Relaxed structures from a DFT study of B at the Σ5 (001) twist grain boundary in fcc Ir

They can include metastable forms and reference structures, such as a clean host or a free molecule. Learned potentials proposed many of the starting structures, and made any amorphous part.

A periodic cell (BIr140), relaxed in r2SCAN with the first 20 atoms held:
141
Lattice="6.0794 6.0794 0 -6.0794 6.0794 0 -1.2228 -2.4329 27.4378" pbc="T T T"
Ir -0.001 0.001 0.864
Ir -0.001 6.08 0.864
Ir -1.23 2.445 1.172
Ir 1.23 3.635 1.172
Ir -2.444 4.85 1.172
Ir 3.635 4.849 1.172
Ir -3.634 7.31 1.171
Ir 2.445 7.31 1.171
Ir -1.23 8.524 1.172
Ir 1.23 9.714 1.172
Ir -1.815 -0.624 26.271
Ir -0.621 1.839 26.271
Ir -3.026 3.052 26.274
Ir 3.053 3.052 26.274
Ir -5.492 4.243 26.271
Ir 0.587 4.243 26.271
Ir -1.815 5.455 26.271
Ir -0.621 7.919 26.271
Ir -4.259 6.686 26.572
Ir 1.82 6.686 26.572
Ir 0.61 1.812 2.997
Ir -3.035 3.043 3.034
Ir 3.045 3.043 3.034
Ir -0.601 4.271 2.996
Ir -4.262 5.476 2.997
Ir 1.816 5.475 2.997
Ir -1.804 6.688 2.994
Ir 4.274 6.687 2.997
Ir 0.61 7.891 2.997
Ir -0.599 10.351 2.995
Ir 0.009 0.004 4.932
Ir -1.195 2.44 4.93
Ir 1.215 3.648 4.93
Ir -2.425 4.88 4.932
Ir 3.655 4.879 4.932
Ir 0.011 6.083 4.932
Ir -3.635 7.287 4.93
Ir 2.446 7.289 4.928
Ir -1.196 8.516 4.929
Ir 1.213 9.73 4.929
Ir 0.639 1.826 6.847
Ir 3.056 3.046 6.848
Ir -0.611 4.265 6.847
Ir -4.245 5.461 6.85
Ir -1.808 6.708 6.847
Ir 4.274 6.708 6.846
Ir 0.636 7.908 6.847
Ir -0.609 10.345 6.849
Ir -3.025 3.044 6.852
Ir 1.834 5.46 6.85
Ir 0.016 0.009 8.772
Ir -1.184 2.442 8.771
Ir 1.225 3.652 8.771
Ir -2.414 4.881 8.771
Ir 3.665 4.881 8.77
Ir 0.026 6.087 8.758
Ir -3.628 7.289 8.773
Ir 2.453 7.303 8.758
Ir -1.188 8.517 8.771
Ir 1.215 9.735 8.769
Ir -1.809 0.611 10.693
Ir 0.626 1.826 10.664
Ir -3.022 3.039 10.662
Ir 3.071 3.053 10.659
Ir -0.583 4.287 10.692
Ir -4.239 5.471 10.692
Ir 1.835 5.497 10.678
Ir -1.782 6.692 10.688
Ir 0.624 7.9 10.708
Ir -0.583 10.363 10.713
Ir -4.816 3.633 12.541
Ir -2.421 4.858 12.529
Ir 3.638 4.856 12.537
Ir 2.458 7.308 12.545
Ir -1.199 8.531 12.54
Ir -1.261 2.462 12.554
Ir 1.262 3.69 12.556
Ir -3.539 7.294 12.557
Ir -0.019 -0.118 12.877
Ir 0.018 6.073 12.868
B 0.67 1.822 13.313
Ir -3.052 3.029 14.583
Ir 3.06 3.057 14.606
Ir -5.502 4.249 14.901
Ir 0.571 4.277 14.919
Ir -1.836 5.484 14.894
Ir 4.239 5.475 14.912
Ir -4.282 6.666 14.918
Ir 1.793 6.672 14.891
Ir -0.613 7.879 14.899
Ir -0.644 1.815 14.956
Ir -1.259 3.64 16.741
Ir -3.669 4.842 16.741
Ir 2.408 4.852 16.741
Ir -2.453 7.298 16.737
Ir 1.207 8.504 16.731
Ir -1.25 9.716 16.728
Ir -0.026 -0.009 16.784
Ir -2.49 1.203 16.773
Ir 1.211 2.435 16.758
Ir -0.02 6.078 16.771
Ir -1.856 -0.613 18.673
Ir -0.628 1.826 18.671
Ir -3.065 3.031 18.672
Ir 3.02 3.034 18.668
Ir -5.493 4.239 18.67
Ir 0.583 4.24 18.674
Ir -1.856 5.468 18.67
Ir -4.264 6.677 18.677
Ir 1.799 6.672 18.695
Ir -0.628 7.907 18.67
Ir -0.014 -0.013 20.598
Ir -2.443 1.219 20.592
Ir -4.889 2.418 20.596
Ir 1.192 2.416 20.592
Ir -1.236 3.65 20.587
Ir -3.664 4.859 20.593
Ir 2.414 4.856 20.596
Ir -0.016 6.067 20.6
Ir -2.442 7.303 20.593
Ir -1.234 9.731 20.587
Ir -1.834 -0.601 22.511
Ir -0.623 1.81 22.512
Ir -3.063 3.039 22.505
Ir 3.015 3.04 22.506
Ir -5.471 4.249 22.512
Ir 0.604 4.248 22.512
Ir -1.836 5.479 22.512
Ir -4.267 6.685 22.516
Ir 1.812 6.684 22.518
Ir -0.624 7.89 22.514
Ir 0.003 0 24.45
Ir -2.454 1.213 24.447
Ir -4.868 2.421 24.445
Ir 1.211 2.421 24.444
Ir -1.225 3.644 24.404
Ir -3.656 4.872 24.445
Ir 2.424 4.872 24.444
Ir 0.004 6.079 24.45
Ir -2.454 7.292 24.449
Ir -1.225 9.724 24.405

A periodic cell (BIr140), relaxed in r2SCAN with the first 20 atoms held:
141
Lattice="6.0794 6.0794 0 -6.0794 6.0794 0 -1.2228 -2.4329 27.4378" pbc="T T T"
Ir -0.001 0.001 0.864
Ir -0.001 6.08 0.864
Ir -1.23 2.445 1.172
Ir 1.23 3.635 1.172
Ir -2.444 4.85 1.172
Ir 3.635 4.849 1.172
Ir -3.634 7.31 1.171
Ir 2.445 7.31 1.171
Ir -1.23 8.524 1.172
Ir 1.23 9.714 1.172
Ir -1.815 -0.624 26.271
Ir -0.621 1.839 26.271
Ir -3.026 3.052 26.274
Ir 3.053 3.052 26.274
Ir -5.492 4.243 26.271
Ir 0.587 4.243 26.271
Ir -1.815 5.455 26.271
Ir -0.621 7.919 26.271
Ir -4.259 6.686 26.572
Ir 1.82 6.686 26.572
Ir 0.604 1.814 2.996
Ir -3.042 3.044 3.034
Ir 3.037 3.043 3.035
Ir -0.605 4.273 2.996
Ir -4.269 5.477 2.997
Ir 1.81 5.478 2.996
Ir -1.812 6.689 2.998
Ir 4.268 6.689 2.998
Ir 0.604 7.894 2.995
Ir -0.606 10.353 2.994
Ir -0.001 0.009 4.931
Ir -1.208 2.443 4.928
Ir 1.202 3.653 4.932
Ir -2.439 4.882 4.929
Ir 3.644 4.882 4.929
Ir -0.003 6.086 4.932
Ir -3.646 7.293 4.93
Ir 2.432 7.29 4.928
Ir -1.206 8.521 4.929
Ir 1.201 9.732 4.932
Ir 0.621 1.831 6.849
Ir 3.035 3.052 6.848
Ir -0.627 4.271 6.846
Ir -4.264 5.466 6.846
Ir 1.815 5.468 6.848
Ir -1.824 6.715 6.847
Ir 4.253 6.711 6.847
Ir 0.621 7.911 6.849
Ir -0.628 10.347 6.848
Ir -3.042 3.052 6.853
Ir -0.005 0.023 8.758
Ir -1.222 2.449 8.758
Ir 1.2 3.662 8.77
Ir -2.441 4.892 8.771
Ir 3.642 4.888 8.77
Ir -0.008 6.092 8.772
Ir -3.651 7.3 8.771
Ir 2.425 7.29 8.769
Ir -1.208 8.527 8.774
Ir 1.2 9.741 8.77
Ir -1.819 0.621 10.706
Ir 0.584 1.831 10.678
Ir -3.037 3.053 10.662
Ir 3.03 3.067 10.659
Ir -0.609 4.268 10.695
Ir -4.283 5.492 10.69
Ir 1.799 5.492 10.712
Ir -1.824 6.701 10.662
Ir 0.61 7.917 10.694
Ir -0.61 10.375 10.689
Ir -1.223 2.45 12.543
Ir 1.226 3.634 12.537
Ir -4.857 3.659 12.528
Ir 3.629 4.873 12.541
Ir 2.454 7.34 12.542
Ir -2.463 4.81 12.558
Ir -3.688 7.338 12.555
Ir -1.208 8.615 12.558
Ir 0.008 0.012 12.87
Ir 0.127 6.055 12.877
B -1.814 6.742 13.295
Ir -3.03 3.034 14.582
Ir 3.018 3.065 14.605
Ir -0.599 1.802 14.897
Ir 0.601 4.245 14.914
Ir -5.487 4.25 14.896
Ir 4.277 5.477 14.894
Ir -4.281 6.66 14.916
Ir 1.826 6.665 14.899
Ir -0.594 7.883 14.925
Ir -1.817 5.448 14.955
Ir -2.43 1.209 16.734
Ir 1.228 2.417 16.739
Ir -3.645 4.831 16.745
Ir 2.437 4.841 16.735
Ir 1.239 8.499 16.738
Ir -1.225 9.715 16.732
Ir 0 -0.012 16.772
Ir -1.209 3.598 16.768
Ir 0.009 6.062 16.784
Ir -2.442 7.294 16.76
Ir -1.832 -0.62 18.67
Ir -0.597 1.806 18.689
Ir -3.036 3.022 18.671
Ir 3.04 3.029 18.668
Ir -5.47 4.231 18.669
Ir 0.611 4.232 18.674
Ir -1.831 5.461 18.671
Ir -4.244 6.668 18.682
Ir 1.837 6.673 18.678
Ir -0.602 7.901 18.67
Ir 0.003 -0.019 20.599
Ir -2.425 1.213 20.596
Ir -4.869 2.412 20.593
Ir 1.214 2.412 20.597
Ir -1.215 3.644 20.586
Ir -3.646 4.851 20.594
Ir 2.433 4.854 20.594
Ir 0.003 6.063 20.599
Ir -2.423 7.294 20.592
Ir -1.219 9.725 20.586
Ir -1.821 -0.605 22.514
Ir -0.61 1.807 22.514
Ir -3.051 3.036 22.506
Ir 3.028 3.035 22.506
Ir -5.461 4.243 22.512
Ir 0.619 4.245 22.512
Ir -1.821 5.475 22.512
Ir -4.255 6.679 22.517
Ir 1.824 6.682 22.517
Ir -0.611 7.887 22.512
Ir -2.448 1.212 24.448
Ir -4.863 2.417 24.447
Ir 1.217 2.419 24.445
Ir -1.219 3.643 24.404
Ir -3.649 4.869 24.443
Ir 2.43 4.87 24.444
Ir -2.448 7.291 24.447
Ir -1.218 9.722 24.405
Ir 0.011 -0.002 24.451
Ir 0.01 6.077 24.451

A periodic cell (BIr140), relaxed in r2SCAN with the first 20 atoms held:
141
Lattice="6.0794 6.0794 0 -6.0794 6.0794 0 -1.2228 -2.4329 27.4378" pbc="T T T"
Ir -0.001 0.001 0.864
Ir -0.001 6.08 0.864
Ir -1.23 2.445 1.172
Ir 1.23 3.635 1.172
Ir -2.444 4.85 1.172
Ir 3.635 4.849 1.172
Ir -3.634 7.31 1.171
Ir 2.445 7.31 1.171
Ir -1.23 8.524 1.172
Ir 1.23 9.714 1.172
Ir -1.815 -0.624 26.271
Ir -0.621 1.839 26.271
Ir -3.026 3.052 26.274
Ir 3.053 3.052 26.274
Ir -5.492 4.243 26.271
Ir 0.587 4.243 26.271
Ir -1.815 5.455 26.271
Ir -0.621 7.919 26.271
Ir -4.259 6.686 26.572
Ir 1.82 6.686 26.572
Ir 0.609 1.808 2.996
Ir -3.035 3.039 3.035
Ir 3.044 3.038 3.035
Ir -0.601 4.267 2.997
Ir -4.263 5.472 2.998
Ir 1.816 5.471 2.997
Ir -1.805 6.683 2.997
Ir 4.274 6.683 2.996
Ir 0.61 7.887 2.994
Ir -0.6 10.346 2.996
Ir 0.009 -0.003 4.933
Ir -1.197 2.43 4.931
Ir 1.213 3.641 4.929
Ir -2.427 4.871 4.93
Ir 3.654 4.871 4.928
Ir 0.008 6.076 4.933
Ir -3.634 7.28 4.93
Ir 2.442 7.281 4.929
Ir -1.194 8.51 4.93
Ir 1.212 9.722 4.931
Ir 0.636 1.813 6.845
Ir 3.053 3.034 6.849
Ir 1.835 5.452 6.846
Ir -1.807 6.696 6.848
Ir 4.27 6.697 6.847
Ir 0.635 7.895 6.849
Ir -0.612 10.335 6.849
Ir -3.029 3.033 6.85
Ir -0.611 4.252 6.85
Ir -4.247 5.45 6.85
Ir 0.013 -0.007 8.767
Ir -1.189 2.425 8.768
Ir 1.235 3.632 8.753
Ir -2.419 4.866 8.769
Ir 3.662 4.867 8.771
Ir 0.019 6.07 8.763
Ir -3.627 7.277 8.766
Ir 2.448 7.276 8.771
Ir -1.188 8.505 8.772
Ir 1.218 9.716 8.771
Ir -1.796 0.595 10.708
Ir 0.623 1.808 10.702
Ir -3.019 3.027 10.659
Ir 3.056 3.035 10.672
Ir -0.555 4.246 10.669
Ir -4.256 5.476 10.682
Ir 1.829 5.465 10.709
Ir -1.787 6.677 10.696
Ir 0.621 7.876 10.703
Ir -0.592 10.341 10.706
Ir -1.201 2.434 12.527
Ir -4.842 3.627 12.52
Ir 1.24 3.631 12.546
Ir 3.643 4.837 12.546
Ir -2.405 4.853 12.485
Ir -3.613 7.314 12.522
Ir 2.46 7.288 12.541
Ir -1.206 8.521 12.544
Ir -0.022 0.015 12.838
Ir 0.011 6.064 12.859
B -3.706 4.858 14.139
Ir -3.017 2.919 14.568
Ir 3.023 3.034 14.573
Ir -0.6 1.814 14.905
Ir -5.579 4.253 14.884
Ir 0.586 4.266 14.898
Ir -1.772 5.502 14.883
Ir 4.242 5.489 14.898
Ir -4.305 6.729 14.881
Ir 1.774 6.672 14.897
Ir -0.623 7.898 14.913
Ir -2.457 1.237 16.73
Ir -1.231 3.65 16.743
Ir 2.412 4.863 16.737
Ir -2.456 7.32 16.75
Ir 1.2 8.508 16.748
Ir -1.258 9.731 16.75
Ir -0.03 0.014 16.785
Ir 1.205 2.454 16.762
Ir -3.668 4.867 16.779
Ir -0.016 6.08 16.781
Ir -1.851 -0.602 18.671
Ir -0.626 1.839 18.671
Ir -3.058 3.047 18.662
Ir 3.012 3.046 18.676
Ir -5.49 4.251 18.668
Ir 0.587 4.263 18.684
Ir -1.855 5.483 18.67
Ir -4.265 6.69 18.677
Ir 1.824 6.694 18.679
Ir -0.626 7.918 18.671
Ir -0.015 -0.002 20.601
Ir -2.44 1.232 20.593
Ir -4.884 2.426 20.593
Ir 1.196 2.425 20.592
Ir -1.234 3.66 20.589
Ir -3.663 4.867 20.595
Ir 2.418 4.87 20.594
Ir -0.013 6.075 20.596
Ir -2.438 7.31 20.595
Ir -1.23 9.74 20.587
Ir -1.832 -0.595 22.513
Ir -0.621 1.817 22.511
Ir -3.061 3.047 22.506
Ir 3.017 3.046 22.507
Ir -5.47 4.254 22.512
Ir 0.608 4.256 22.514
Ir -1.832 5.487 22.512
Ir -4.267 6.69 22.517
Ir 1.815 6.692 22.519
Ir -0.621 7.897 22.511
Ir -2.454 1.216 24.449
Ir -4.868 2.424 24.446
Ir 1.212 2.424 24.446
Ir -1.224 3.646 24.404
Ir -3.654 4.874 24.443
Ir 2.424 4.875 24.443
Ir -2.453 7.296 24.448
Ir -1.224 9.727 24.405
Ir 0.005 0.004 24.451
Ir 0.005 6.083 24.451

A periodic cell (BIr140), relaxed in r2SCAN with the first 20 atoms held:
141
Lattice="6.0794 6.0794 0 -6.0794 6.0794 0 -1.2228 -2.4329 27.4378" pbc="T T T"
Ir -0.001 0.001 0.864
Ir -0.001 6.08 0.864
Ir -1.23 2.445 1.172
Ir 1.23 3.635 1.172
Ir -2.444 4.85 1.172
Ir 3.635 4.849 1.172
Ir -3.634 7.31 1.171
Ir 2.445 7.31 1.171
Ir -1.23 8.524 1.172
Ir 1.23 9.714 1.172
Ir -1.815 -0.624 26.271
Ir -0.621 1.839 26.271
Ir -3.026 3.052 26.274
Ir 3.053 3.052 26.274
Ir -5.492 4.243 26.271
Ir 0.587 4.243 26.271
Ir -1.815 5.455 26.271
Ir -0.621 7.919 26.271
Ir -4.259 6.686 26.572
Ir 1.82 6.686 26.572
Ir 0.608 1.815 2.997
Ir -3.037 3.044 3.035
Ir 3.041 3.045 3.035
Ir -0.603 4.274 2.996
Ir -4.265 5.478 2.997
Ir 1.814 5.478 2.998
Ir -1.808 6.691 2.995
Ir 4.271 6.689 2.997
Ir 0.608 7.894 2.996
Ir -0.602 10.353 2.996
Ir 0.004 0.01 4.933
Ir -1.2 2.445 4.93
Ir 1.209 3.653 4.931
Ir -2.431 4.885 4.931
Ir 3.65 4.883 4.931
Ir 0.004 6.088 4.933
Ir -3.641 7.292 4.931
Ir 2.44 7.293 4.929
Ir -1.2 8.521 4.93
Ir 1.209 9.734 4.928
Ir 0.63 1.833 6.85
Ir -3.034 3.053 6.85
Ir -0.617 4.273 6.849
Ir -4.255 5.468 6.849
Ir 1.827 5.47 6.85
Ir -1.815 6.714 6.849
Ir 4.268 6.715 6.846
Ir 0.629 7.915 6.846
Ir -0.618 10.349 6.848
Ir 3.046 3.051 6.851
Ir 0.006 0.013 8.766
Ir -1.198 2.453 8.767
Ir 1.213 3.662 8.77
Ir -2.427 4.891 8.772
Ir 3.654 4.891 8.767
Ir 0.009 6.099 8.764
Ir -3.637 7.297 8.771
Ir 2.447 7.314 8.753
Ir -1.197 8.528 8.772
Ir 1.213 9.742 8.771
Ir -1.809 0.623 10.701
Ir 0.604 1.824 10.682
Ir -3.035 3.055 10.673
Ir 3.053 3.061 10.659
Ir -0.597 4.296 10.698
Ir -4.262 5.487 10.705
Ir 1.835 5.524 10.669
Ir -1.798 6.7 10.703
Ir 0.614 7.908 10.71
Ir -0.594 10.364 10.71
Ir -1.233 2.462 12.52
Ir -4.838 3.646 12.544
Ir 1.226 3.674 12.487
Ir -2.445 4.87 12.546
Ir 3.645 4.875 12.529
Ir -3.623 7.317 12.52
Ir 2.454 7.319 12.548
Ir -1.207 8.536 12.541
Ir -0.012 -0.027 12.838
Ir 0.016 6.085 12.859
B 1.209 2.37 14.133
Ir -3.041 3.025 14.574
Ir 3.151 3.06 14.566
Ir -0.659 1.78 14.886
Ir -5.496 4.243 14.901
Ir 0.57 4.305 14.887
Ir -1.822 5.459 14.912
Ir 4.259 5.483 14.903
Ir -4.256 6.581 14.88
Ir 1.805 6.667 14.894
Ir -0.599 7.857 14.901
Ir -1.25 3.625 16.747
Ir 2.421 4.852 16.747
Ir -2.437 7.275 16.75
Ir 1.216 8.494 16.733
Ir -1.248 9.705 16.724
Ir -0.016 -0.027 16.782
Ir -2.463 1.202 16.765
Ir 1.21 2.414 16.776
Ir -3.66 4.826 16.756
Ir -0.004 6.065 16.782
Ir -1.846 -0.624 18.67
Ir -0.617 1.813 18.67
Ir -3.053 3.014 18.677
Ir 3.025 3.024 18.662
Ir -5.482 4.23 18.671
Ir 0.594 4.226 18.67
Ir -1.846 5.455 18.672
Ir -4.256 6.668 18.675
Ir 1.81 6.667 18.69
Ir -0.621 7.904 18.672
Ir -0.009 -0.022 20.601
Ir -2.433 1.213 20.592
Ir -4.881 2.411 20.594
Ir 1.2 2.408 20.594
Ir -1.228 3.644 20.588
Ir 2.422 4.849 20.596
Ir -3.658 4.852 20.594
Ir -0.007 6.059 20.597
Ir -2.434 7.292 20.592
Ir -1.23 9.722 20.586
Ir -1.83 -0.606 22.51
Ir -0.618 1.804 22.513
Ir -3.058 3.033 22.506
Ir 3.021 3.035 22.506
Ir -5.467 4.243 22.513
Ir 0.61 4.243 22.512
Ir -1.831 5.474 22.51
Ir -4.261 6.68 22.517
Ir 1.816 6.678 22.518
Ir -0.62 7.886 22.515
Ir -2.452 1.211 24.448
Ir -4.866 2.418 24.445
Ir 1.213 2.418 24.445
Ir -1.222 3.642 24.405
Ir -3.654 4.869 24.445
Ir 2.427 4.869 24.443
Ir -2.452 7.29 24.448
Ir -1.223 9.721 24.405
Ir 0.005 -0.003 24.45
Ir 0.006 6.076 24.451

A periodic cell (BIr140), relaxed in r2SCAN with the first 20 atoms held:
141
Lattice="6.0794 6.0794 0 -6.0794 6.0794 0 -1.2228 -2.4329 27.4378" pbc="T T T"
Ir -0.001 0.001 0.864
Ir -0.001 6.08 0.864
Ir -1.23 2.445 1.172
Ir 1.23 3.635 1.172
Ir -2.444 4.85 1.172
Ir 3.635 4.849 1.172
Ir -3.634 7.31 1.171
Ir 2.445 7.31 1.171
Ir -1.23 8.524 1.172
Ir 1.23 9.714 1.172
Ir -1.815 -0.624 26.271
Ir -0.621 1.839 26.271
Ir -3.026 3.052 26.274
Ir 3.053 3.052 26.274
Ir -5.492 4.243 26.271
Ir 0.587 4.243 26.271
Ir -1.815 5.455 26.271
Ir -0.621 7.919 26.271
Ir -4.259 6.686 26.572
Ir 1.82 6.686 26.572
Ir 0.602 1.808 2.995
Ir -3.043 3.038 3.034
Ir 3.036 3.037 3.034
Ir -0.608 4.268 2.997
Ir -4.272 5.473 2.997
Ir 1.807 5.472 2.995
Ir -1.814 6.684 2.997
Ir 4.264 6.684 2.997
Ir 0.603 7.888 2.995
Ir -0.608 10.347 2.998
Ir -0.006 -0.003 4.932
Ir -1.21 2.431 4.929
Ir 1.198 3.644 4.929
Ir -2.443 4.871 4.928
Ir 3.638 4.873 4.93
Ir -0.008 6.077 4.932
Ir -3.652 7.281 4.932
Ir 2.428 7.28 4.932
Ir -1.213 8.512 4.93
Ir 1.197 9.72 4.93
Ir 0.612 1.815 6.849
Ir 3.027 3.035 6.848
Ir -0.634 4.252 6.848
Ir -4.271 5.452 6.846
Ir 1.811 5.452 6.848
Ir -1.831 6.699 6.849
Ir 4.248 6.699 6.849
Ir 0.614 7.895 6.846
Ir -0.636 10.334 6.848
Ir -3.052 3.037 6.852
Ir -0.013 -0.008 8.772
Ir -1.211 2.425 8.769
Ir 1.191 3.642 8.771
Ir -2.451 4.856 8.757
Ir 3.631 4.87 8.774
Ir -0.023 6.073 8.758
Ir -3.663 7.279 8.77
Ir 2.417 7.278 8.77
Ir -1.222 8.508 8.771
Ir 1.187 9.717 8.771
Ir -1.839 0.609 10.692
Ir 0.587 1.798 10.713
Ir -3.053 3.041 10.661
Ir 3.013 3.027 10.659
Ir -0.621 4.261 10.707
Ir -4.268 5.47 10.694
Ir 1.784 5.469 10.687
Ir -1.833 6.663 10.677
Ir 0.587 7.874 10.691
Ir -0.622 10.335 10.664
Ir -1.258 2.449 12.54
Ir 1.206 3.631 12.54
Ir -2.451 4.852 12.543
Ir -3.632 7.303 12.538
Ir 2.425 7.301 12.53
Ir -4.81 3.619 12.556
Ir 3.542 4.866 12.558
Ir -1.256 8.467 12.556
Ir 0.028 0.122 12.877
Ir -0.009 6.084 12.87
B -0.663 10.343 13.295
Ir 3.01 3.024 14.604
Ir -3.037 3.051 14.583
Ir -0.592 1.827 14.903
Ir 0.599 4.278 14.897
Ir -1.804 5.487 14.893
Ir 4.272 5.492 14.92
Ir -4.249 6.685 14.91
Ir 1.824 6.675 14.891
Ir -0.586 7.881 14.921
Ir -5.448 4.261 14.955
Ir -2.425 1.235 16.739
Ir 1.24 2.441 16.731
Ir -1.216 3.654 16.728
Ir 2.439 4.859 16.738
Ir -2.422 7.306 16.741
Ir 1.25 8.517 16.744
Ir 0.018 0.011 16.783
Ir -3.603 4.876 16.774
Ir 0.012 6.083 16.771
Ir -1.221 9.722 16.754
Ir -1.826 -0.598 18.67
Ir -0.596 1.839 18.669
Ir -3.027 3.046 18.671
Ir 3.047 3.043 18.668
Ir -5.461 4.251 18.671
Ir 0.618 4.25 18.67
Ir -1.81 5.486 18.689
Ir -4.234 6.691 18.68
Ir 1.845 6.689 18.677
Ir -0.592 7.917 18.674
Ir 0.007 -0.003 20.598
Ir -2.418 1.228 20.592
Ir -4.86 2.427 20.594
Ir 1.216 2.426 20.594
Ir -1.208 3.658 20.589
Ir -3.639 4.868 20.592
Ir 2.438 4.865 20.593
Ir 0.01 6.076 20.599
Ir -2.418 7.311 20.596
Ir -1.21 9.74 20.585
Ir -1.818 -0.596 22.512
Ir -0.608 1.816 22.512
Ir -3.047 3.046 22.505
Ir 3.033 3.045 22.505
Ir -5.457 4.255 22.512
Ir 0.624 4.255 22.514
Ir -1.817 5.485 22.514
Ir -4.251 6.691 22.516
Ir 1.83 6.69 22.517
Ir -0.604 7.896 22.512
Ir -2.444 1.217 24.448
Ir -4.86 2.423 24.445
Ir 1.218 2.424 24.445
Ir -1.217 3.647 24.404
Ir -3.647 4.875 24.443
Ir 2.432 4.876 24.445
Ir -2.445 7.296 24.447
Ir -1.218 9.725 24.404
Ir 0.014 0.003 24.451
Ir 0.013 6.082 24.451

A periodic cell (BIr140), relaxed in r2SCAN with the first 20 atoms held:
141
Lattice="6.0794 6.0794 0 -6.0794 6.0794 0 -1.2228 -2.4329 27.4378" pbc="T T T"
Ir -0.001 0.001 0.864
Ir -0.001 6.08 0.864
Ir -1.23 2.445 1.172
Ir 1.23 3.635 1.172
Ir -2.444 4.85 1.172
Ir 3.635 4.849 1.172
Ir -3.634 7.31 1.171
Ir 2.445 7.31 1.171
Ir -1.23 8.524 1.172
Ir 1.23 9.714 1.172
Ir -1.815 -0.624 26.271
Ir -0.621 1.839 26.271
Ir -3.026 3.052 26.274
Ir 3.053 3.052 26.274
Ir -5.492 4.243 26.271
Ir 0.587 4.243 26.271
Ir -1.815 5.455 26.271
Ir -0.621 7.919 26.271
Ir -4.259 6.686 26.572
Ir 1.82 6.686 26.572
Ir 0.607 1.806 2.996
Ir -3.036 3.037 3.034
Ir 3.043 3.036 3.034
Ir -0.602 4.265 2.996
Ir -4.265 5.471 2.998
Ir 1.814 5.47 2.998
Ir -1.808 6.683 2.997
Ir 4.272 6.681 2.995
Ir 0.609 7.885 2.994
Ir -0.602 10.344 2.996
Ir 0.005 -0.006 4.932
Ir -1.199 2.427 4.932
Ir 1.21 3.637 4.929
Ir -2.431 4.867 4.93
Ir 3.65 4.869 4.928
Ir 0.004 6.071 4.931
Ir -3.638 7.277 4.929
Ir 2.438 7.277 4.929
Ir -1.198 8.507 4.932
Ir 1.208 9.718 4.929
Ir 0.63 1.809 6.845
Ir -3.033 3.027 6.848
Ir -4.253 5.444 6.848
Ir 1.829 5.447 6.848
Ir -1.813 6.693 6.846
Ir 4.267 6.691 6.848
Ir 0.63 7.892 6.847
Ir -0.618 10.327 6.85
Ir 3.045 3.028 6.853
Ir -0.618 4.248 6.85
Ir 0.011 -0.014 8.772
Ir -1.197 2.417 8.771
Ir 1.226 3.629 8.757
Ir -2.426 4.858 8.771
Ir 3.657 4.868 8.77
Ir 0.009 6.056 8.758
Ir -3.636 7.266 8.771
Ir 2.44 7.271 8.77
Ir -1.196 8.496 8.771
Ir 1.212 9.711 8.774
Ir -1.795 0.587 10.713
Ir 0.612 1.812 10.695
Ir -3.026 3.012 10.659
Ir 3.042 3.025 10.662
Ir -0.581 4.249 10.678
Ir -4.252 5.457 10.663
Ir 1.822 5.459 10.706
Ir -1.793 6.667 10.69
Ir 0.614 7.864 10.689
Ir -0.607 10.322 10.693
Ir -1.219 2.446 12.537
Ir 1.23 3.629 12.543
Ir 3.631 4.818 12.541
Ir 2.456 7.285 12.542
Ir -1.216 8.501 12.528
Ir -4.865 3.544 12.558
Ir -2.387 4.82 12.555
Ir -3.61 7.348 12.557
Ir -0.118 0.023 12.878
Ir 0.001 6.064 12.869
B -4.258 5.413 13.302
Ir -3.027 3.014 14.606
Ir 3.022 3.047 14.583
Ir -0.613 1.834 14.915
Ir -5.498 4.275 14.923
Ir 0.586 4.277 14.895
Ir -1.807 5.501 14.918
Ir 4.245 5.495 14.899
Ir 1.792 6.684 14.892
Ir -0.605 7.908 14.899
Ir -4.272 6.713 14.952
Ir -2.45 1.238 16.734
Ir -1.235 3.662 16.736
Ir 2.418 4.87 16.734
Ir -2.448 7.327 16.745
Ir 1.218 8.523 16.734
Ir -1.247 9.738 16.735
Ir -0.015 0.021 16.784
Ir 1.202 2.48 16.772
Ir -3.65 4.864 16.76
Ir -0.007 6.095 16.771
Ir -1.846 -0.592 18.67
Ir -0.619 1.847 18.674
Ir -3.051 3.051 18.668
Ir 3.025 3.057 18.671
Ir -5.486 4.257 18.67
Ir 0.589 4.273 18.689
Ir -1.845 5.492 18.675
Ir -4.257 6.698 18.678
Ir 1.823 6.7 18.677
Ir -0.617 7.927 18.669
Ir -0.009 0.002 20.599
Ir -2.434 1.235 20.594
Ir -4.877 2.432 20.593
Ir 1.199 2.433 20.593
Ir -1.23 3.666 20.589
Ir -3.659 4.874 20.593
Ir 2.423 4.876 20.596
Ir -0.008 6.083 20.599
Ir -2.435 7.317 20.593
Ir -1.226 9.745 20.586
Ir -1.829 -0.592 22.512
Ir -0.619 1.82 22.512
Ir 3.021 3.05 22.506
Ir -3.058 3.05 22.506
Ir -5.467 4.258 22.512
Ir 0.611 4.26 22.513
Ir -1.83 5.491 22.512
Ir -4.263 6.695 22.517
Ir 1.817 6.696 22.519
Ir -0.618 7.902 22.512
Ir -2.451 1.218 24.448
Ir -4.866 2.426 24.445
Ir 1.213 2.426 24.444
Ir -1.223 3.649 24.404
Ir -3.652 4.877 24.443
Ir 2.427 4.877 24.445
Ir -2.452 7.299 24.448
Ir -1.223 9.729 24.405
Ir 0.008 0.005 24.451
Ir 0.006 6.084 24.45
